Relaxed surfaces of MnFe5Si4 (C2/m)

Miller indices refer to the conventional cell with roughly a = 11.7 Å, b = 3.9 Å, c = 4.8 Å, beta = 105.8°. A slab's termination, or an adsorbate's site, needn't be the most stable one. Unless it was free, the lattice is the bulk crystal's, which may come from another functional.

A (010) slab (30 Fe, 6 Mn and 24 Si atoms), relaxed in r2SCAN:
60
Lattice="4.7731 0 0 1.566 11.2349 0 0 0 23.959" pbc="T T F"
Mn 3.17 5.617 6.902
Fe 3.983 1.225 7.022
Si 4.523 3.534 6.966
Si 1.817 7.701 6.966
Fe 2.356 10.01 7.022
Si 1.587 0.974 7.103
Fe 2.139 3.247 7.086
Fe 4.2 7.988 7.086
Si 4.752 10.261 7.103
Fe 0.783 5.617 7.275
Mn 0 0 8.967
Fe 0.857 2.306 9.029
Fe 5.482 8.929 9.029
Fe 2.387 0 9.11
Si 3.25 2.2 9.062
Fe 3.991 4.437 9.087
Si 1.657 4.545 9.146
Si 4.682 6.69 9.146
Fe 2.348 6.798 9.087
Si 3.089 9.035 9.062
Si 1.529 1.114 10.991
Fe 3.962 1.161 10.998
Fe 2.368 3.328 11.02
Si 4.752 3.394 11.009
Mn 3.17 5.617 11.011
Si 1.587 7.841 11.009
Fe 3.971 7.907 11.02
Fe 2.377 10.073 10.998
Si 4.811 10.121 10.991
Fe 0.783 5.617 11.064
Mn 0 0 12.948
Fe 2.387 0 12.895
Fe 0.801 2.289 12.939
Fe 5.538 8.946 12.939
Si 3.19 2.223 12.95
Si 1.641 4.504 12.968
Fe 3.981 4.456 12.961
Si 4.698 6.731 12.968
Fe 2.358 6.779 12.961
Si 3.149 9.012 12.95
Si 1.513 1.073 14.813
Fe 0.783 5.617 14.849
Si 4.826 10.162 14.813
Fe 3.951 1.18 14.872
Fe 2.313 3.311 14.93
Si 4.693 3.417 14.897
Si 1.646 7.818 14.897
Fe 4.026 7.924 14.93
Fe 2.388 10.055 14.872
Mn 3.17 5.617 14.992
Fe 2.387 0 16.684
Fe 1.031 2.371 16.873
Fe 3.96 4.393 16.937
Si 1.583 4.643 16.855
Si 4.756 6.592 16.855
Fe 2.379 6.842 16.937
Fe 5.308 8.864 16.873
Si 3.42 2.084 16.993
Si 2.919 9.151 16.993
Mn 0 0 17.057

A (31-2) slab (60 Fe, 12 Mn and 48 Si atoms), relaxed in r2SCAN:
120
Lattice="9.0961 0 0 -2.474 11.728 0 0 0 24.1236" pbc="T T F"
Mn 6.611 5.232 6.983
Mn 0.826 11.096 6.983
Si 5.767 0.426 7.094
Fe 1.178 0.764 7.07
Si 1.84 2.999 7.06
Si 4.184 4.263 7.145
Si -0.018 6.29 7.094
Fe 4.489 6.628 7.07
Si 5.151 8.863 7.06
Si -1.601 10.127 7.145
Si 8.147 1.692 7.18
Fe 3.832 1.777 7.209
Fe 6.059 2.803 7.191
Fe -0.307 3.961 7.226
Fe 2.066 5.256 7.224
Si 2.362 7.556 7.18
Fe 7.144 7.641 7.209
Fe 0.274 8.667 7.191
Fe 3.004 9.825 7.226
Fe 5.377 11.12 7.224
Mn 0.039 0.023 9.09
Si 2.437 1.147 9.07
Fe 6.983 1.183 9.118
Fe 2.918 3.483 9.146
Si 7.419 3.513 9.071
Fe 7.843 5.849 9.132
Mn 3.35 5.887 9.09
Fe 1.198 7.047 9.118
Si 5.748 7.011 9.07
Fe 6.229 9.347 9.146
Si 1.634 9.377 9.071
Fe 2.057 11.713 9.132
Fe 0.415 2.391 9.159
Si 0.873 4.722 9.199
Fe 5.42 4.673 9.184
Fe 3.726 8.255 9.159
Fe -0.365 10.537 9.184
Si 4.184 10.586 9.199
Si 4.974 2.332 9.261
Si -0.811 8.196 9.261
Si 8.257 1.717 11.04
Si 2.472 7.581 11.04
Fe 1.256 0.591 11.094
Mn 5.788 0.572 11.084
Fe 3.701 1.779 11.055
Si 1.674 2.919 11.106
Fe 6.239 2.961 11.109
Fe -0.407 4.061 11.095
Si 4.146 4.13 11.056
Fe 2.113 5.258 11.125
Si 6.661 5.304 11.124
Mn 0.003 6.436 11.084
Fe 4.567 6.455 11.094
Fe 7.012 7.643 11.055
Fe 0.454 8.825 11.109
Si 4.985 8.783 11.106
Fe 2.904 9.925 11.095
Si -1.64 9.994 11.056
Fe 5.424 11.122 11.125
Si 0.876 11.168 11.124
Mn 2.517 1.176 13.039
Fe 7.049 1.157 13.029
Si 4.955 2.308 13
Fe 0.407 2.354 12.998
Fe 2.927 3.551 13.029
Si 0.846 4.693 13.017
Fe 5.377 4.651 13.014
Fe 1.264 7.021 13.029
Mn 5.828 7.04 13.039
Si -0.83 8.172 13
Fe 3.718 8.218 12.998
Fe 6.238 9.415 13.029
Fe -0.408 10.515 13.014
Si 4.157 10.557 13.017
Si 0.048 0.031 13.084
Si 7.47 3.483 13.068
Fe -1.181 5.833 13.068
Si 3.359 5.895 13.084
Si 1.685 9.347 13.068
Fe 2.13 11.697 13.068
Si 1.647 2.89 14.925
Fe 6.196 2.94 14.939
Si 6.642 5.28 14.863
Fe 0.411 8.804 14.939
Si 4.958 8.754 14.925
Si 0.857 11.144 14.863
Fe 1.322 0.566 15.006
Mn 8.266 1.725 15.033
Fe 3.774 1.763 14.992
Fe -0.398 4.13 14.977
Fe 2.105 5.222 14.964
Fe 4.633 6.43 15.006
Mn 2.481 7.589 15.033
Fe 7.085 7.627 14.992
Fe 2.913 9.994 14.977
Fe 5.416 11.086 14.964
Si 5.868 0.601 15.054
Si 4.197 4.099 15.053
Si 0.083 6.465 15.054
Si -1.588 9.963 15.053
Si 0.158 0.057 16.943
Fe 0.454 2.356 16.9
Fe 2.827 3.652 16.897
Fe 5.557 4.809 16.933
Fe 7.784 5.836 16.914
Si 3.469 5.921 16.943
Fe 3.765 8.22 16.9
Fe 6.138 9.516 16.897
Fe -0.228 10.673 16.933
Fe 1.998 11.7 16.914
Si 2.538 1.323 17.03
Si 7.432 3.35 16.978
Si 5.849 7.187 17.03
Si 1.647 9.213 16.978
Fe 7.127 0.984 17.054
Mn 5.005 2.38 17.14
Si 0.68 4.613 17.063
Fe 1.342 6.848 17.054
Mn -0.78 8.244 17.14
Si 3.991 10.477 17.063

A (510) slab (60 Fe, 12 Mn and 48 Si atoms), relaxed in r2SCAN:
120
Lattice="4.7731 0 0 1.566 22.3821 0 0 0 24.0751" pbc="T T F"
Mn 3.157 4.53 6.996
Si 1.567 9.142 7.046
Mn 1.554 15.721 6.996
Si 4.737 20.333 7.046
Fe 2.237 0.093 7.098
Fe 4.132 2.22 7.094
Si 1.75 2.402 7.149
Si 4.555 6.626 7.091
Fe 2.177 6.901 7.127
Si 3.043 11.17 7.141
Fe 5.407 11.284 7.098
Fe 2.528 13.411 7.094
Si 4.919 13.593 7.149
Si 2.952 17.817 7.091
Fe 5.347 18.092 7.127
Si 6.213 22.361 7.141
Fe 3.961 8.944 7.156
Fe 2.357 20.135 7.156
Fe 0.786 4.542 7.309
Fe 3.955 15.733 7.309
Mn 3.165 1.159 9.049
Mn 1.562 12.35 9.049
Fe 0.783 1.157 9.139
Si 4.682 3.359 9.114
Si 1.607 5.639 9.148
Fe 0.761 7.835 9.089
Fe 2.41 10.067 9.101
Si 4.812 10.121 9.119
Fe 3.953 12.348 9.139
Si 3.078 14.55 9.114
Si 4.777 16.83 9.148
Fe 3.931 19.026 9.089
Si 3.208 21.312 9.119
Fe 5.58 21.258 9.101
Fe 2.346 3.434 9.183
Fe 3.96 5.64 9.189
Si 3.159 7.856 9.175
Fe 5.516 14.625 9.183
Fe 2.356 16.831 9.189
Si 1.555 19.047 9.175
Si 4.7 0.04 11.035
Si 1.589 2.267 11.045
Mn 1.565 8.994 11.049
Si 3.097 11.231 11.035
Si 4.759 13.458 11.045
Mn 4.735 20.185 11.049
Fe 2.332 0.061 11.087
Fe 3.967 2.287 11.092
Fe 0.761 4.491 11.063
Si 3.147 4.518 11.103
Fe 2.397 6.736 11.053
Si 4.802 6.756 11.079
Fe 3.957 8.989 11.07
Fe 5.502 11.252 11.087
Fe 2.363 13.479 11.092
Si 1.544 15.709 11.103
Fe 3.93 15.682 11.063
Si 3.199 17.947 11.079
Fe 5.566 17.927 11.053
Fe 2.353 20.18 11.07
Fe 0.769 1.149 12.983
Si 3.147 1.17 13.03
Fe 2.404 3.376 12.988
Si 4.808 3.397 13.04
Mn 1.567 5.633 13.026
Fe 3.948 5.639 13.005
Fe 0.735 7.892 13.022
Si 3.103 7.872 12.996
Fe 2.371 10.136 13.012
Si 4.758 10.11 12.973
Fe 3.938 12.34 12.983
Si 1.543 12.361 13.03
Si 3.205 14.588 13.04
Fe 5.573 14.567 12.988
Fe 2.345 16.83 13.005
Mn 4.736 16.824 13.026
Si 1.5 19.063 12.996
Fe 3.905 19.083 13.022
Si 3.155 21.301 12.973
Fe 5.541 21.327 13.012
Fe 2.39 0.002 14.893
Fe 3.952 2.28 14.936
Si 4.746 6.771 14.9
Si 1.525 8.988 14.927
Fe 3.946 8.987 14.886
Fe 0.786 11.193 14.893
Fe 2.349 13.471 14.936
Si 3.143 17.962 14.9
Fe 2.342 20.178 14.886
Si 4.694 20.18 14.927
Si 0.054 0.077 14.961
Mn 1.571 2.277 15.026
Si 3.093 4.507 14.956
Fe 0.722 4.561 14.974
Fe 2.371 6.793 14.986
Si 3.223 11.268 14.961
Mn 4.74 13.468 15.026
Si 1.49 15.698 14.956
Fe 3.891 15.752 14.974
Fe 5.54 17.984 14.986
Fe 2.346 10.085 16.766
Fe 5.516 21.276 16.766
Si 2.986 1.034 16.926
Si 4.862 3.457 16.934
Fe 3.945 5.684 16.919
Fe 0.955 7.727 16.948
Si 1.382 12.225 16.926
Si 3.259 14.648 16.934
Fe 2.341 16.875 16.919
Fe 4.125 18.918 16.948
Fe 0.604 1.216 16.981
Fe 2.499 3.343 16.977
Si 1.565 5.485 17.029
Si 3.35 8.002 16.984
Fe 3.773 12.407 16.981
Fe 5.668 14.534 16.977
Si 4.735 16.676 17.029
Si 1.746 19.193 16.984
Mn 4.748 10.097 17.079
Mn 3.144 21.288 17.079

A (101) slab (30 Fe, 6 Mn and 24 Si atoms), relaxed in r2SCAN:
60
Lattice="3.8716 0 0 0 13.7806 0 0 0 24.1332" pbc="T T F"
Mn 1.936 0.049 7.038
Si 1.936 2.827 7.008
Si 1.936 5.5 7.13
Fe 0 6.852 7.099
Fe 0 9.649 7.09
Si 1.936 11.083 7.121
Fe 0 4.178 7.214
Fe 0 12.311 7.206
Si 1.936 8.294 7.286
Fe 0 1.651 7.392
Fe 1.936 1.413 9.101
Fe 1.936 4.173 9.126
Mn 0 8.284 9.068
Si 0 11.017 9.114
Si 0 13.763 9.058
Si 0 5.568 9.151
Fe 1.936 6.843 9.163
Fe 1.936 9.737 9.176
Fe 1.936 12.437 9.182
Si 0 2.841 9.323
Si 1.936 8.27 11.017
Si 1.936 0.062 11.067
Fe 0 1.332 11.088
Mn 1.936 2.775 11.104
Si 1.936 5.516 11.119
Fe 0 6.901 11.118
Fe 0 9.67 11.064
Si 1.936 11.087 11.132
Fe 0 12.457 11.059
Fe 0 4.239 11.153
Si 0 2.752 13.001
Fe 1.936 6.939 13.016
Si 0 8.324 13.014
Fe 1.936 9.601 12.98
Mn 0 11.064 13.029
Fe 1.936 12.508 13.045
Fe 1.936 1.383 13.074
Fe 1.936 4.17 13.069
Si 0 5.57 13.116
Si 0 13.778 13.066
Si 1.936 10.999 14.811
Fe 0 1.403 14.951
Si 1.936 2.822 15.019
Fe 0 4.103 14.957
Fe 0 6.996 14.97
Si 1.936 8.272 14.982
Fe 0 9.667 15.007
Fe 0 12.427 15.032
Si 1.936 0.076 15.075
Mn 1.936 5.556 15.065
Fe 1.936 12.188 16.742
Si 0 5.546 16.847
Fe 1.936 1.53 16.927
Fe 1.936 9.661 16.92
Si 0 2.757 17.013
Fe 1.936 4.19 17.043
Fe 1.936 6.988 17.034
Si 0 8.34 17.003
Mn 0 0.01 17.095
Si 0 11.012 17.124

A (001) slab (30 Fe, 6 Mn and 24 Si atoms), relaxed in r2SCAN:
60
Lattice="3.8716 0 0 0 11.6837 0 0 0 28.0492" pbc="T T F"
Fe 0 0.744 7.22
Si 1.936 2.075 7.686
Si 0 7.793 7.776
Fe 1.936 9.167 8.003
Fe 0 3.354 8.075
Si 1.936 4.65 8.481
Si 0 10.414 8.546
Fe 1.936 0.003 8.912
Fe 0 5.776 8.981
Mn 1.936 7.135 9.264
Mn 0 1.371 9.425
Fe 1.936 2.67 9.995
Fe 0 8.5 9.987
Si 1.936 9.732 10.296
Si 0 3.872 10.385
Fe 0 11.042 10.831
Fe 1.936 5.195 10.857
Si 1.936 0.668 11.178
Si 0 6.502 11.201
Fe 1.936 7.802 11.694
Fe 0 1.959 11.76
Si 1.936 3.266 12.275
Si 0 9.113 12.25
Fe 1.936 10.442 12.614
Fe 0 4.585 12.655
Si 0 0.048 13.116
Si 1.936 5.887 13.097
Fe 1.936 1.269 13.548
Fe 0 7.109 13.516
Mn 1.936 8.462 13.99
Mn 0 2.621 14.058
Fe 1.936 3.973 14.532
Fe 0 9.813 14.5
Si 1.936 11.034 14.932
Si 0 5.195 14.951
Fe 0 0.641 15.435
Fe 1.936 6.497 15.394
Si 1.936 1.969 15.798
Si 0 7.816 15.773
Fe 1.936 9.123 16.289
Fe 0 3.28 16.355
Si 1.936 4.58 16.847
Si 0 10.414 16.871
Fe 1.936 0.041 17.218
Fe 0 5.888 17.192
Si 1.936 7.21 17.663
Si 0 1.35 17.752
Fe 1.936 2.583 18.061
Fe 0 8.412 18.054
Mn 1.936 9.711 18.624
Mn 0 3.947 18.784
Fe 1.936 5.307 19.068
Fe 0 11.079 19.137
Si 1.936 0.668 19.503
Si 0 6.433 19.568
Fe 0 1.915 20.046
Fe 1.936 7.728 19.973
Si 1.936 3.29 20.273
Si 0 9.008 20.363
Fe 1.936 10.339 20.829
